Relaxed point defects in InNbO4 (P2/c)

Each is one defect in a periodic cell, named by the atoms that it adds and removes. Nearby atoms may have rearranged, and its site needn't be the most stable one. Unless it was free, the lattice is the bulk crystal's, which may come from another functional.

O in place of one In atom (In15Nb16O65, charge -3), loosely relaxed in r2SCAN:
96
Lattice="9.7167 -5.7972 0.0095 -9.7167 -5.7972 -0.0095 0.1937 -5.7972 -10.3054" pbc="T T T"
O -1.041 -12.082 -10.146
O -5.726 -12.195 -9.966
O 4.069 -12.145 -10.002
O -0.859 -6.417 -10
O -1.071 -15.131 -9.844
O -5.858 -9.397 -9.844
O -1.013 -9.383 -9.783
O 3.782 -9.378 -9.81
Nb 0.192 -16.321 -9.036
In -2.231 -13.443 -9.031
Nb 0.223 -10.632 -9.013
Nb 5.034 -10.605 -9.04
Nb -4.701 -10.515 -9.009
In -2.229 -7.664 -9.005
In 2.604 -7.662 -9.027
O 0.704 -12.657 -8.548
O 6.296 -9.369 -8.263
O 1.37 -15.251 -8.179
O -3.382 -9.376 -8.218
O 1.416 -9.308 -8.238
O 6.108 -12.178 -8.054
O 1.214 -6.406 -8.077
O -3.626 -12.207 -8.038
O 1.642 -11.92 -7.719
O -5.767 -11.022 -7.403
O -0.882 -10.998 -7.384
O -0.937 -5.242 -7.436
O 4.048 -10.93 -7.332
O -1.204 -13.836 -7.183
O -1.104 -8.042 -7.217
O 3.731 -8.028 -7.236
O -5.876 -8.099 -7.135
Nb 0.145 -12.635 -6.463
In 7.395 -9.763 -6.46
In -7.141 -9.69 -6.505
In 2.546 -9.739 -6.452
Nb -4.759 -6.852 -6.474
Nb 0.148 -6.823 -6.471
In -2.296 -9.743 -6.425
Nb 4.997 -6.854 -6.449
O 1.363 -13.837 -5.632
O 6.195 -8.062 -5.606
O -3.442 -8.015 -5.65
O 1.386 -8.022 -5.643
O -3.672 -11.029 -5.477
O 1.186 -5.193 -5.51
O 1.182 -11.005 -5.43
O 6.077 -11.009 -5.393
O -0.941 -6.367 -4.862
O -0.948 -12.209 -4.849
O -5.814 -6.382 -4.82
O 3.901 -6.393 -4.837
O -1.164 -9.371 -4.651
O 3.689 -9.361 -4.668
O -1.174 -3.55 -4.676
O -6.046 -9.401 -4.641
Nb -4.77 -10.581 -3.862
In -7.192 -7.646 -3.876
In -2.358 -7.591 -3.891
In 2.514 -7.642 -3.856
Nb 0.086 -4.737 -3.9
Nb 0.089 -10.554 -3.848
Nb 4.941 -10.536 -3.844
In 7.358 -7.646 -3.844
O 1.356 -9.389 -3.083
O -3.539 -9.349 -3.104
O 1.337 -3.561 -3.071
O 6.187 -9.364 -3.02
O 1.112 -12.204 -2.905
O -3.754 -6.373 -2.883
O 1.12 -6.372 -2.93
O 5.985 -6.376 -2.889
O -1.019 -11.038 -2.262
O -5.894 -5.198 -2.25
O -1.034 -5.201 -2.35
O 3.853 -5.229 -2.248
O -6.081 -8.029 -2.08
O -1.253 -8.03 -2.147
O 3.655 -8.033 -2.105
O -1.206 -2.265 -2.082
In -2.386 -9.724 -1.325
Nb 0.038 -6.86 -1.3
Nb -4.836 -6.821 -1.274
In 2.475 -3.969 -1.296
Nb 0.033 -1.062 -1.284
In 2.469 -9.68 -1.215
Nb 4.874 -6.859 -1.208
In -2.361 -4.006 -1.247
O 1.152 -8.113 -0.645
O 6.179 -8.053 -0.476
O -3.596 -8.034 -0.512
O 1.298 -2.25 -0.517
O 1.062 -5.21 -0.356
O 1.08 -11.029 -0.339
O -3.807 -5.221 -0.326
O 5.995 -5.2 -0.34

O in place of one In atom (In15Nb16O65, charge -5), loosely relaxed in r2SCAN:
96
Lattice="9.7167 -5.7972 0.0095 -9.7167 -5.7972 -0.0095 0.1937 -5.7972 -10.3054" pbc="T T T"
O -5.765 -12.233 -9.964
O -0.935 -12.174 -9.999
O 4.112 -12.131 -10.049
O -0.885 -6.439 -10.019
O -5.874 -9.442 -9.877
O -1.126 -15.158 -9.849
O -1.065 -9.403 -9.777
O 3.8 -9.383 -9.83
Nb 0.132 -16.362 -9.076
In -2.301 -13.46 -9.062
Nb 5.041 -10.643 -9.079
Nb -4.721 -10.527 -8.993
In -2.204 -7.748 -9.018
In 2.577 -7.738 -9.005
Nb 0.194 -10.786 -8.834
O 2.406 -13.096 -8.65
O 6.272 -9.38 -8.261
O 1.301 -15.326 -8.202
O 1.312 -12.384 -8.201
O 1.472 -9.452 -8.198
O -3.453 -9.364 -8.195
O -3.687 -12.22 -8.052
O 6.14 -12.191 -8.08
O 1.182 -6.463 -8.107
O -5.821 -11.014 -7.393
O 4.022 -10.977 -7.373
O -0.961 -5.254 -7.436
O -1.187 -13.798 -7.288
O -1.1 -10.907 -7.274
O -1.112 -8.025 -7.189
O 3.725 -8.035 -7.221
O -5.655 -8.196 -7.036
Nb 0.085 -12.477 -6.636
In -7.195 -9.555 -6.559
In 7.427 -9.703 -6.488
Nb -4.705 -6.801 -6.463
Nb 0.149 -6.811 -6.474
In 2.587 -9.756 -6.424
Nb 4.958 -6.819 -6.432
In -2.388 -9.64 -6.337
O 1.397 -13.759 -5.68
O 1.395 -8.015 -5.66
O 6.206 -8.018 -5.63
O -3.382 -7.913 -5.562
O -3.739 -11.002 -5.47
O 1.174 -10.993 -5.508
O 1.18 -5.161 -5.533
O 6.09 -10.937 -5.402
O -0.935 -6.345 -4.867
O -0.979 -12.149 -4.77
O 3.872 -6.406 -4.81
O -5.8 -6.345 -4.823
O 3.713 -9.349 -4.657
O -1.172 -3.53 -4.7
O -6.082 -9.402 -4.639
O -1.163 -9.311 -4.581
Nb -4.817 -10.553 -3.851
Nb 0.045 -10.608 -3.897
In -7.24 -7.63 -3.943
In 7.373 -7.631 -3.858
Nb 0.086 -4.725 -3.924
Nb 4.965 -10.53 -3.829
In 2.483 -7.672 -3.849
In -2.308 -7.532 -3.81
O 1.365 -9.434 -3.122
O -3.559 -9.333 -3.114
O 1.316 -3.559 -3.067
O 6.206 -9.351 -3.007
O 1.114 -6.371 -2.959
O 1.132 -12.196 -2.885
O -3.775 -6.353 -2.873
O 5.983 -6.363 -2.911
O -1.067 -5.222 -2.379
O -1.002 -11.022 -2.239
O -5.891 -5.183 -2.238
O 3.832 -5.218 -2.243
O -6.116 -8.018 -2.117
O -1.279 -7.976 -2.069
O 3.647 -8.035 -2.113
O -1.203 -2.26 -2.104
In -2.38 -9.703 -1.359
Nb 4.899 -6.862 -1.25
Nb -4.896 -6.817 -1.272
Nb 0.094 -6.791 -1.261
In 2.431 -3.975 -1.286
Nb 0.036 -1.071 -1.294
In 2.433 -9.688 -1.239
In -2.33 -4.006 -1.214
O 1.122 -8.146 -0.682
O 6.163 -8.058 -0.495
O -3.638 -8.039 -0.535
O 1.291 -2.256 -0.502
O 1.035 -5.219 -0.404
O 6.017 -5.188 -0.376
O 1.067 -11.048 -0.348
O -3.8 -5.252 -0.3

O in place of one In atom (In15Nb16O65, charge -2, atomic moments summing to 0.9 μB), loosely relaxed in r2SCAN:
96
Lattice="9.7167 -5.7972 0.0095 -9.7167 -5.7972 -0.0095 0.1937 -5.7972 -10.3054" pbc="T T T"
O -5.704 -12.184 -9.964
O -0.913 -12.127 -10.005
O 4.042 -12.12 -9.997
O -0.864 -6.412 -10.008
O -5.836 -9.392 -9.851
O -1.063 -9.287 -9.876
O -1.064 -15.137 -9.835
O 3.775 -9.355 -9.814
Nb 0.118 -10.483 -9.133
Nb 0.191 -16.339 -9.043
In -2.241 -13.462 -9.009
Nb 5.012 -10.587 -9.028
Nb -4.683 -10.509 -9.014
In 2.608 -7.652 -9.039
In -2.276 -7.601 -9.003
O 0.938 -12.845 -8.468
O 1.429 -9.409 -8.251
O 6.289 -9.365 -8.25
O 1.372 -15.271 -8.173
O -3.351 -9.372 -8.228
O 1.214 -6.427 -8.072
O -3.603 -12.19 -8.029
O 6.082 -12.159 -8.039
O 1.749 -12.071 -7.691
O -0.789 -11.035 -7.454
O -5.75 -11.014 -7.41
O -0.947 -5.26 -7.44
O 4.037 -10.927 -7.321
O -1.086 -8.066 -7.257
O -1.196 -13.837 -7.169
O 3.717 -8.023 -7.247
O -5.899 -8.099 -7.133
In 7.387 -9.781 -6.455
In -7.14 -9.718 -6.495
Nb -4.765 -6.866 -6.465
Nb 4.989 -6.851 -6.461
Nb 0.133 -6.825 -6.463
Nb 0.133 -12.662 -6.408
In -2.269 -9.765 -6.447
In 2.549 -9.73 -6.437
O -3.44 -8.029 -5.667
O 1.359 -13.856 -5.616
O 6.188 -8.065 -5.631
O 1.379 -8.024 -5.648
O -3.652 -11.033 -5.477
O 1.17 -5.198 -5.497
O 1.167 -11.005 -5.444
O 6.068 -11.026 -5.39
O -0.965 -12.204 -4.852
O -0.953 -6.375 -4.852
O -5.831 -6.385 -4.819
O 3.905 -6.383 -4.846
O -1.16 -9.377 -4.665
O 3.673 -9.354 -4.662
O -1.191 -3.556 -4.668
O -6.044 -9.398 -4.64
Nb -4.757 -10.576 -3.869
Nb 4.915 -10.549 -3.859
In -7.189 -7.659 -3.862
In -2.372 -7.604 -3.894
In 2.516 -7.624 -3.862
In 7.323 -7.626 -3.87
Nb 0.064 -4.738 -3.882
Nb 0.101 -10.537 -3.839
O 1.355 -9.371 -3.079
O -3.538 -9.339 -3.096
O 6.146 -9.328 -3.073
O 1.325 -3.561 -3.066
O 1.11 -12.2 -2.914
O -3.746 -6.359 -2.881
O 1.115 -6.371 -2.916
O 5.978 -6.357 -2.882
O -1.01 -11.018 -2.259
O -1.039 -5.183 -2.303
O 3.847 -5.215 -2.254
O -5.884 -5.193 -2.24
O -6.079 -8.02 -2.069
O -1.263 -8.013 -2.129
O 3.638 -8.017 -2.102
O -1.227 -2.237 -2.114
In -2.394 -9.727 -1.314
Nb 0.049 -6.874 -1.299
Nb -4.823 -6.819 -1.272
In 2.475 -3.961 -1.299
In -2.444 -3.948 -1.336
Nb 0.02 -1.058 -1.299
In 2.477 -9.682 -1.212
Nb 4.844 -6.833 -1.207
O 1.16 -8.118 -0.635
O -3.578 -8.026 -0.501
O 6.152 -8.033 -0.48
O 1.272 -2.26 -0.503
O 1.085 -11.039 -0.34
O -3.758 -5.227 -0.319
O 1.05 -5.201 -0.348
O 5.984 -5.195 -0.321

Nb in place of one O atom (In16Nb17O63, charge +1), loosely relaxed in r2SCAN:
96
Lattice="9.7167 -5.7972 0.0095 -9.7167 -5.7972 -0.0095 0.1937 -5.7972 -10.3054" pbc="T T T"
O -0.848 -12.307 -9.989
O -5.71 -12.087 -10.036
O 4.019 -12.147 -10.038
O -0.845 -6.419 -9.992
O -1.067 -15.195 -9.868
O -1.039 -9.443 -9.752
O -5.966 -9.268 -9.801
O 3.736 -9.311 -9.825
In -2.321 -13.486 -9.062
In 2.361 -13.31 -9.136
Nb -4.701 -10.452 -9.056
Nb 5.03 -10.523 -9.144
In 2.646 -7.532 -9.106
Nb 0.158 -16.362 -9.042
Nb 0.1 -10.77 -9.005
In -2.151 -7.711 -9.02
O 1.426 -15.237 -8.226
O 6.267 -9.377 -8.244
O -3.427 -9.321 -8.192
O 6.213 -12.189 -8.107
O -3.646 -12.141 -8.098
O 1.538 -10.141 -8.01
O 1.196 -6.477 -8.046
O 4.061 -11.052 -7.565
O -5.757 -10.919 -7.456
O -1.138 -13.985 -7.4
O -1.034 -11.231 -7.383
O -0.929 -5.268 -7.437
O 3.734 -7.894 -7.324
O -1.034 -8.128 -7.215
O -6.013 -7.854 -7.113
Nb 2.313 -11.924 -6.754
In 7.396 -9.78 -6.48
In -7.147 -9.681 -6.469
Nb -4.508 -6.803 -6.535
Nb 5.045 -6.745 -6.459
In -2.266 -9.775 -6.427
Nb 0.113 -6.816 -6.436
In 2.732 -9.382 -6.259
Nb -0.302 -12.769 -6.232
O 1.454 -13.59 -5.703
O -3.432 -8.05 -5.651
O 6.237 -8.008 -5.695
O -3.718 -10.969 -5.496
O 6.011 -11.018 -5.488
O 1.397 -7.9 -5.537
O 1.137 -5.114 -5.502
O 0.965 -11.079 -5.414
O 3.758 -12.044 -4.969
O -1.029 -6.28 -4.877
O 3.87 -6.322 -4.886
O 8.647 -9.153 -4.804
O -6.062 -9.311 -4.66
O -1.19 -12.112 -4.633
O -1.171 -9.32 -4.649
O 3.863 -9.163 -4.486
Nb -4.832 -10.535 -3.858
In -2.331 -7.626 -3.883
Nb 0.051 -4.668 -3.921
Nb 4.915 -10.568 -3.827
Nb 0.056 -10.525 -3.818
In 7.242 -7.703 -3.787
In -7.167 -7.61 -3.82
In 2.565 -7.524 -3.741
O -3.557 -9.357 -3.101
O 1.371 -9.351 -3.099
O 6.245 -9.441 -3.056
O 1.303 -3.522 -3.086
O 1.086 -6.313 -2.955
O 1.123 -12.187 -2.87
O -3.788 -6.427 -2.945
O 5.911 -6.374 -2.906
O -5.907 -5.245 -2.295
O -1.05 -5.209 -2.336
O 3.772 -5.246 -2.291
O -0.964 -11.012 -2.172
O -1.262 -8.036 -2.118
O -1.218 -2.278 -2.069
O 3.649 -8.063 -2.013
O -6.096 -8.041 -2.044
Nb 0.013 -6.833 -1.388
In -2.395 -9.756 -1.341
In 2.442 -9.787 -1.282
Nb -4.816 -6.845 -1.3
In -2.361 -3.978 -1.255
In 2.412 -3.987 -1.286
Nb 0.033 -1.079 -1.292
Nb 4.921 -6.877 -1.248
O 1.219 -8.083 -0.646
O -3.611 -8.074 -0.519
O 6.175 -8.072 -0.468
O 1.019 -5.273 -0.363
O 5.954 -5.216 -0.404
O 1.239 -2.308 -0.426
O -8.591 -5.289 -0.288
O -3.783 -5.212 -0.348

Nb in place of one O atom (In16Nb17O63, charge +3), loosely relaxed in r2SCAN:
96
Lattice="9.7167 -5.7972 0.0095 -9.7167 -5.7972 -0.0095 0.1937 -5.7972 -10.3054" pbc="T T T"
O -5.693 -12.035 -10.087
O -0.84 -12.282 -9.959
O 3.983 -12.149 -9.996
O -0.89 -6.406 -10.028
O -1.1 -15.195 -9.88
O -1.029 -9.404 -9.754
O -5.954 -9.264 -9.815
O 3.681 -9.304 -9.773
In 2.366 -13.397 -9.159
In 2.628 -7.408 -9.178
In -2.337 -13.5 -9.081
Nb 0.077 -10.739 -9.067
Nb 4.967 -10.508 -9.103
Nb -4.67 -10.443 -9.076
Nb 0.119 -16.37 -9.046
In -2.199 -7.653 -9
O 1.41 -15.28 -8.22
O 6.194 -9.377 -8.221
O -3.407 -9.314 -8.2
O 6.074 -12.17 -8.091
O -3.627 -12.139 -8.108
O 1.154 -6.48 -8.043
O 1.53 -10.29 -7.911
O -5.733 -10.932 -7.481
O -1.002 -5.297 -7.464
O -1.158 -14.041 -7.421
O -0.989 -11.239 -7.402
O 3.922 -10.948 -7.362
O 3.702 -7.856 -7.387
O -1.064 -8.128 -7.226
O -6.015 -7.913 -7.123
Nb 2.304 -12.089 -6.745
In -7.145 -9.771 -6.471
In 7.364 -9.797 -6.465
Nb -4.525 -6.847 -6.472
Nb 5.039 -6.757 -6.485
In -2.259 -9.801 -6.437
In 2.612 -9.287 -6.407
Nb 0.061 -6.8 -6.434
Nb -0.328 -12.805 -6.297
O 1.422 -13.643 -5.737
O 6.228 -8.018 -5.7
O -3.427 -8.087 -5.646
O -3.703 -11.005 -5.495
O 5.995 -11.049 -5.473
O 1.347 -7.9 -5.543
O 1.094 -5.123 -5.503
O 1.236 -10.948 -5.417
O 3.738 -12.148 -4.983
O -1.061 -6.279 -4.865
O 3.877 -6.345 -4.896
O 8.609 -9.165 -4.791
O -1.079 -12.117 -4.671
O -6.074 -9.347 -4.665
O -1.139 -9.349 -4.664
O 3.727 -9.254 -4.658
Nb -4.827 -10.554 -3.861
Nb 4.881 -10.529 -3.862
In -2.336 -7.647 -3.875
Nb 0.023 -4.665 -3.907
Nb 0.118 -10.505 -3.823
In -7.172 -7.662 -3.793
In 7.246 -7.651 -3.821
In 2.554 -7.54 -3.771
O -3.559 -9.361 -3.108
O 6.17 -9.393 -3.091
O 1.36 -9.315 -3.062
O 1.292 -3.533 -3.078
O -3.812 -6.409 -2.997
O 1.07 -6.326 -2.954
O 1.123 -12.189 -2.897
O 5.93 -6.357 -2.87
O 3.767 -5.253 -2.286
O -5.922 -5.242 -2.34
O -1.053 -5.19 -2.302
O -0.946 -10.983 -2.211
O 3.658 -8.074 -2.051
O -1.278 -8.03 -2.105
O -1.245 -2.259 -2.1
O -6.095 -8.051 -2.018
Nb 0.009 -6.846 -1.399
In -2.418 -9.783 -1.347
In 2.451 -9.812 -1.273
Nb -4.796 -6.833 -1.341
In 2.414 -3.982 -1.277
In -2.392 -3.926 -1.288
Nb 0.011 -1.072 -1.313
Nb 4.875 -6.864 -1.24
O 1.205 -8.103 -0.644
O -3.613 -8.062 -0.535
O 6.159 -8.032 -0.459
O -3.762 -5.194 -0.372
O 5.87 -5.159 -0.351
O 1.208 -2.307 -0.44
O -8.598 -5.312 -0.277
O 1.045 -5.291 -0.331

Nb in place of one O atom (In16Nb17O63, charge +5), loosely relaxed in r2SCAN:
96
Lattice="9.7167 -5.7972 0.0095 -9.7167 -5.7972 -0.0095 0.1937 -5.7972 -10.3054" pbc="T T T"
O -5.664 -12.006 -10.101
O 3.958 -12.161 -9.95
O -0.872 -6.402 -10.019
O -1.091 -15.196 -9.87
O -0.819 -12.274 -9.933
O -1.013 -9.416 -9.752
O -5.913 -9.271 -9.822
O 3.682 -9.304 -9.743
In 2.634 -7.347 -9.213
In -2.338 -13.486 -9.077
In 2.453 -13.476 -9.137
Nb 0.081 -10.737 -9.057
Nb 4.984 -10.496 -9.108
Nb -4.624 -10.442 -9.07
Nb 0.133 -16.358 -9.048
In -2.172 -7.662 -8.998
O 1.416 -15.206 -8.225
O 6.203 -9.375 -8.216
O -3.374 -9.299 -8.178
O 6.101 -12.178 -8.079
O -3.581 -12.103 -8.092
O 1.18 -6.446 -8.022
O 1.595 -10.305 -7.884
O -5.699 -10.882 -7.471
O -0.991 -5.286 -7.469
O -1.169 -14.057 -7.409
O -0.899 -11.325 -7.36
O 3.746 -7.78 -7.44
O 3.971 -10.927 -7.309
O -1.017 -8.15 -7.226
O -6.088 -7.77 -7.219
Nb 2.397 -11.889 -6.656
In 7.352 -9.819 -6.455
In -7.141 -9.75 -6.472
In 2.623 -9.121 -6.457
Nb -4.461 -6.881 -6.471
Nb 5.074 -6.72 -6.471
In -2.207 -9.844 -6.438
Nb 0.055 -6.779 -6.434
Nb -0.324 -12.923 -6.229
O 1.456 -13.598 -5.734
O 6.235 -8.024 -5.703
O -3.395 -8.127 -5.641
O 6 -11.091 -5.482
O -3.678 -10.999 -5.471
O 1.334 -7.87 -5.503
O 1.102 -5.102 -5.49
O 1.204 -11.026 -5.441
O 3.744 -12.179 -5.003
O 3.898 -6.347 -4.889
O -1.073 -6.248 -4.871
O 8.677 -9.082 -4.845
O -1.121 -12.131 -4.721
O -1.11 -9.374 -4.659
O -6.05 -9.328 -4.686
O 3.708 -9.278 -4.693
Nb 4.871 -10.532 -3.87
In -2.311 -7.648 -3.863
Nb 0.034 -4.65 -3.903
Nb -4.825 -10.545 -3.847
In -7.162 -7.68 -3.768
In 7.211 -7.659 -3.806
In 2.57 -7.526 -3.755
Nb 0.094 -10.51 -3.742
O -3.549 -9.36 -3.1
O 6.176 -9.411 -3.11
O 1.37 -9.336 -3.064
O 1.302 -3.539 -3.059
O -3.812 -6.415 -3.012
O 1.099 -12.204 -2.908
O 1.076 -6.32 -2.942
O 5.926 -6.356 -2.84
O -5.928 -5.255 -2.367
O 3.766 -5.258 -2.277
O -1.03 -5.191 -2.29
O -0.965 -10.988 -2.192
O -1.244 -8.043 -2.098
O -1.247 -2.262 -2.107
O -6.091 -8.054 -1.997
O 3.669 -8.09 -2.049
Nb 0.031 -6.847 -1.387
In -2.431 -9.77 -1.33
In 2.474 -9.824 -1.26
Nb -4.774 -6.834 -1.349
In 2.428 -3.991 -1.252
In -2.388 -3.932 -1.298
Nb 0.014 -1.103 -1.298
Nb 4.87 -6.877 -1.226
O 1.234 -8.094 -0.605
O -3.603 -8.065 -0.527
O 6.166 -8.032 -0.456
O -3.732 -5.204 -0.376
O 1.206 -2.324 -0.427
O -8.579 -5.323 -0.268
O 1.074 -5.31 -0.273
O 5.858 -5.163 -0.342

Nb in place of one O atom (In16Nb17O63, charge +7), loosely relaxed in r2SCAN:
96
Lattice="9.7167 -5.7972 0.0095 -9.7167 -5.7972 -0.0095 0.1937 -5.7972 -10.3054" pbc="T T T"
O -5.597 -12.095 -10.032
O -0.914 -6.391 -10.045
O -1.122 -15.218 -9.917
O -0.856 -12.25 -9.944
O 3.896 -12.189 -9.938
O -5.879 -9.396 -9.912
O 3.603 -9.298 -9.75
O -1.03 -9.459 -9.698
In 2.592 -13.673 -9.206
Nb 0.203 -10.736 -9.161
In 2.577 -7.349 -9.222
In -2.39 -13.504 -9.11
Nb -4.574 -10.491 -9.083
Nb 4.888 -10.503 -9.118
Nb 0.091 -16.348 -9.048
In -2.204 -7.628 -8.976
O 1.396 -15.188 -8.202
O 6.087 -9.359 -8.24
O -3.42 -9.247 -8.17
O 6.002 -12.144 -8.048
O -3.41 -12.012 -7.998
O 1.128 -6.448 -8.03
O 1.441 -10.044 -7.845
O 0.597 -12.374 -7.695
O -1.288 -14.157 -7.472
O -5.652 -10.868 -7.469
O 3.781 -7.726 -7.463
O -1.034 -5.306 -7.488
O 3.441 -13.479 -7.272
O 3.792 -10.882 -7.31
O -1.093 -8.162 -7.196
Nb 2.194 -11.829 -6.653
In 7.234 -9.899 -6.52
In -7.132 -9.797 -6.467
Nb -4.611 -6.836 -6.463
Nb 5.092 -6.71 -6.465
In -2.391 -9.701 -6.367
In 2.684 -9.057 -6.426
Nb 0.031 -6.804 -6.431
Nb -0.362 -13.42 -6.054
O 6.254 -8.033 -5.688
O 1.495 -13.627 -5.637
O -3.54 -8.055 -5.601
O 5.895 -11.067 -5.485
O 1.332 -7.828 -5.489
O 1.081 -5.107 -5.49
O -3.688 -10.992 -5.422
O 1.348 -10.82 -5.335
O -1.126 -12.052 -5.041
O 3.648 -12.114 -5.041
O 8.696 -9.11 -4.867
O 3.904 -6.331 -4.905
O -1.114 -6.225 -4.885
O -6.056 -9.29 -4.709
O -1.167 -9.328 -4.685
O 3.716 -9.208 -4.633
In -2.361 -7.604 -3.862
Nb -4.872 -10.508 -3.834
Nb 0.065 -10.454 -3.778
Nb 4.865 -10.484 -3.831
In 7.174 -7.572 -3.814
Nb 0.088 -4.757 -3.836
In -7.151 -7.617 -3.742
In 2.575 -7.488 -3.735
O 6.177 -9.372 -3.092
O -3.588 -9.331 -3.105
O 1.289 -3.523 -3.094
O 1.275 -9.263 -3.035
O -3.826 -6.372 -3.01
O 1.043 -12.167 -2.949
O 1.045 -6.327 -2.919
O 5.906 -6.319 -2.811
O -5.962 -5.278 -2.362
O -1.041 -11.019 -2.279
O 3.708 -5.281 -2.305
O -1.045 -5.219 -2.248
O -1.269 -2.249 -2.172
O -1.265 -8.077 -2.123
O -6.085 -8.051 -2.012
O 3.634 -8.093 -2.021
In -2.481 -9.825 -1.353
Nb -0.059 -6.901 -1.353
In 2.414 -9.852 -1.321
Nb -4.771 -6.833 -1.342
In -2.38 -3.904 -1.287
In 2.445 -3.934 -1.305
Nb -0.025 -1.081 -1.326
Nb 4.853 -6.881 -1.223
O -3.603 -8.089 -0.567
O 1.199 -8.087 -0.562
O 1.172 -2.31 -0.478
O 6.151 -8.022 -0.442
O -3.695 -5.234 -0.376
O -8.61 -5.325 -0.268
O 1.117 -5.266 -0.307
O 5.769 -5.154 -0.346

Nb in place of one O atom (In16Nb17O63, charge -1), loosely relaxed in r2SCAN:
96
Lattice="9.7167 -5.7972 0.0095 -9.7167 -5.7972 -0.0095 0.1937 -5.7972 -10.3054" pbc="T T T"
O 4.037 -12.178 -10.059
O -0.813 -12.239 -9.958
O -5.745 -12.128 -10.011
O -0.85 -6.416 -9.975
O -1.063 -15.174 -9.859
O 3.808 -9.326 -9.862
O -1.107 -9.453 -9.758
O -5.988 -9.302 -9.815
In -2.29 -13.442 -9.053
In 2.369 -13.306 -9.124
Nb 5.079 -10.545 -9.147
In 2.587 -7.6 -9.091
Nb 0.158 -16.357 -9.019
Nb 0.257 -10.616 -8.96
Nb -4.74 -10.476 -9.024
In -2.172 -7.736 -9.05
O 6.295 -9.357 -8.252
O 1.414 -9.306 -8.316
O 1.435 -15.253 -8.207
O -3.506 -9.289 -8.194
O 6.242 -12.174 -8.115
O -3.652 -12.14 -8.076
O 1.2 -6.417 -8.035
O 4.033 -11.065 -7.63
O -1.09 -13.951 -7.393
O -1.083 -11.011 -7.434
O -5.78 -10.937 -7.416
O -0.931 -5.235 -7.406
O 3.747 -7.923 -7.315
O -1.106 -8.061 -7.206
O -5.919 -7.951 -7.092
Nb 2.39 -12.126 -6.672
Nb -0.154 -12.548 -6.51
In 7.416 -9.721 -6.477
Nb -4.496 -6.773 -6.532
In -7.179 -9.684 -6.417
In -2.341 -9.727 -6.421
In 2.611 -9.463 -6.415
Nb 0.102 -6.815 -6.446
Nb 5.014 -6.786 -6.448
O 6.236 -8.019 -5.681
O -3.444 -8.027 -5.619
O 1.373 -7.944 -5.581
O 1.424 -13.684 -5.549
O -3.722 -10.99 -5.482
O 6.01 -10.991 -5.498
O 1.142 -5.16 -5.471
O 1.065 -11.028 -5.415
O 3.808 -12.12 -4.902
O 3.868 -6.37 -4.86
O -1.001 -6.349 -4.837
O -1.068 -12.172 -4.73
O -1.182 -3.543 -4.695
O -6.046 -9.361 -4.628
O -1.207 -9.344 -4.646
O 3.781 -9.248 -4.583
Nb -4.803 -10.565 -3.854
Nb 0.034 -10.58 -3.862
Nb 0.058 -4.729 -3.88
Nb 4.898 -10.55 -3.836
In -7.193 -7.653 -3.769
In 7.329 -7.685 -3.835
In -2.339 -7.644 -3.849
In 2.511 -7.606 -3.796
O -3.554 -9.364 -3.079
O 1.33 -9.374 -3.087
O 6.204 -9.405 -3.054
O 1.303 -3.576 -3.039
O -3.768 -6.406 -2.913
O 1.095 -6.357 -2.908
O 5.943 -6.408 -2.928
O 1.132 -12.166 -2.846
O 3.803 -5.27 -2.28
O -5.906 -5.244 -2.282
O -1.047 -5.239 -2.275
O -1.018 -11.043 -2.209
O 3.639 -8.088 -2.066
O -1.253 -8.044 -2.09
O -1.227 -2.283 -2.069
O -6.062 -8.059 -2.044
In -2.383 -9.76 -1.323
In 2.419 -9.793 -1.298
Nb 4.907 -6.901 -1.29
Nb -4.818 -6.836 -1.277
Nb -0.007 -6.84 -1.323
In -2.381 -3.987 -1.258
In 2.454 -4 -1.282
Nb 0.013 -1.067 -1.295
O 1.224 -8.096 -0.609
O 6.154 -8.083 -0.49
O -3.583 -8.049 -0.512
O 1.277 -2.272 -0.531
O 5.977 -5.248 -0.424
O 1.091 -11.064 -0.284
O 1.095 -5.276 -0.316
O -3.813 -5.213 -0.323
